Relaxed structures: In0.4375Ga0.5625As/In0.1875Al0.8125As0.75Sb0.25 on In0.82Al0.18As(001)

Each layer is strained to the substrate's lattice, and an alloy is one quasirandom cell.

Bulk In0.1875Al0.8125As0.75Sb0.25, strained in its (001) plane (13 Al, 12 As, 3 In and 4 Sb atoms), relaxed in r2SCAN+rVV10:
32
Lattice="8.4994 0 0 0 8.4994 0 0 0 11.4117" pbc="T T T"
Al 0.095 8.45 0.618
Al 4.15 8.462 0.64
Al 0.008 4.312 0.692
Al 4.241 4.299 0.71
As 2.111 4.362 2.018
As 6.389 4.378 2.045
As 2.108 8.381 2.029
Sb 6.386 8.4 2.068
In 2.05 2.127 3.42
Al 2.113 6.36 3.499
In 6.475 2.229 3.574
Al 6.383 6.279 3.631
As 4.207 6.348 4.924
As 0.04 6.351 4.94
As 0.076 2.135 5.14
Sb 4.201 2.131 5.131
Al 0.107 4.295 6.384
Al 4.155 8.333 6.435
Al 0.092 8.444 6.364
Al 4.139 4.4 6.459
As 2.104 4.382 7.824
As 2.105 8.37 7.82
Sb 6.388 4.271 7.887
Sb 6.388 8.476 7.885
In 2.127 2.141 9.25
Al 2.105 6.362 9.281
Al 6.371 2.125 9.453
Al 6.387 6.375 9.458
As 0.047 6.362 10.689
As 4.2 6.363 10.689
As 4.287 2.143 10.819
As 8.459 2.143 10.813

A superlattice of the two layers (19 Al, 42 As, 14 Ga, 15 In and 6 Sb atoms), relaxed in r2SCAN:
96
Lattice="8.4994 0 0 0 8.4994 0 0 0 34.1296" pbc="T T T"
In 0.007 4.314 0.729
In 8.475 8.421 0.687
Ga 4.241 4.394 0.78
Ga 4.266 8.339 0.785
As 6.278 4.291 2.186
As 2.219 4.376 2.168
As 2.195 8.36 2.152
As 6.298 8.453 2.219
Ga 6.316 2.144 3.524
In 2.173 2.124 3.552
Ga 2.157 6.362 3.593
Ga 6.344 6.353 3.579
As 8.381 2.216 4.904
As 8.494 6.29 4.864
As 4.363 2.117 5.035
As 4.258 6.376 4.957
Ga 4.283 4.277 6.317
Ga 8.456 4.276 6.303
Ga 4.294 8.466 6.333
In 8.459 8.482 6.336
As 2.133 4.243 7.592
As 2.239 0.009 7.682
As 6.355 4.348 7.711
As 6.262 8.4 7.803
In 6.317 2.147 9.199
In 2.198 2.151 9.193
In 2.185 6.351 9.179
Ga 6.318 6.354 9.182
As 8.392 6.377 10.51
As 0.007 2.122 10.624
As 4.365 6.356 10.722
As 4.26 2.14 10.838
Ga 4.302 4.279 12.133
In 8.45 4.285 12.085
Ga 4.292 8.47 12.12
In 8.464 8.464 12.098
As 2.216 4.358 13.445
As 2.224 8.398 13.484
As 6.282 0.015 13.607
As 6.286 4.243 13.616
In 2.16 2.154 14.894
Ga 2.176 6.353 14.872
Ga 6.33 6.38 14.92
Ga 6.332 2.129 14.988
As 0.018 6.365 16.171
As 4.236 6.365 16.295
As 8.429 2.147 16.351
As 4.312 2.15 16.439
Al 0.073 8.44 17.543
Al 8.482 4.326 17.622
Al 4.169 8.463 17.636
Al 4.265 4.305 17.711
As 2.094 4.371 18.957
As 6.405 4.386 19.03
As 2.089 8.377 18.966
Sb 6.403 8.392 19.047
In 2.043 2.129 20.362
In 6.487 2.227 20.541
Al 2.102 6.361 20.451
Al 6.391 6.28 20.61
As 4.201 6.349 21.881
As 0.045 6.352 21.909
As 0.084 2.135 22.102
Sb 4.197 2.131 22.077
Al 0.109 4.293 23.344
Al 0.093 8.446 23.325
Al 4.137 4.399 23.414
Al 4.152 8.334 23.392
Sb 6.39 4.27 24.845
As 2.102 4.381 24.779
As 2.103 8.37 24.775
Sb 6.389 8.476 24.844
In 2.122 2.141 26.202
Al 2.101 6.362 26.232
Al 6.376 2.124 26.414
Al 6.393 6.375 26.418
As 4.193 6.362 27.626
As 0.055 6.362 27.66
As 4.282 2.142 27.759
As 8.466 2.142 27.783
Al 0.106 8.45 29.009
Al 4.138 8.46 28.983
Al 0.019 4.31 29.08
Al 4.231 4.299 29.054
As 2.137 4.357 30.413
As 6.364 4.38 30.379
As 2.133 8.383 30.419
Sb 6.361 8.393 30.405
In 2.095 2.123 31.833
In 6.423 2.228 31.893
Al 2.157 6.36 31.897
Al 6.344 6.274 31.964
As 0.007 6.345 33.186
As 0.025 2.137 33.412
As 4.248 6.352 33.368
Sb 4.239 2.124 33.579
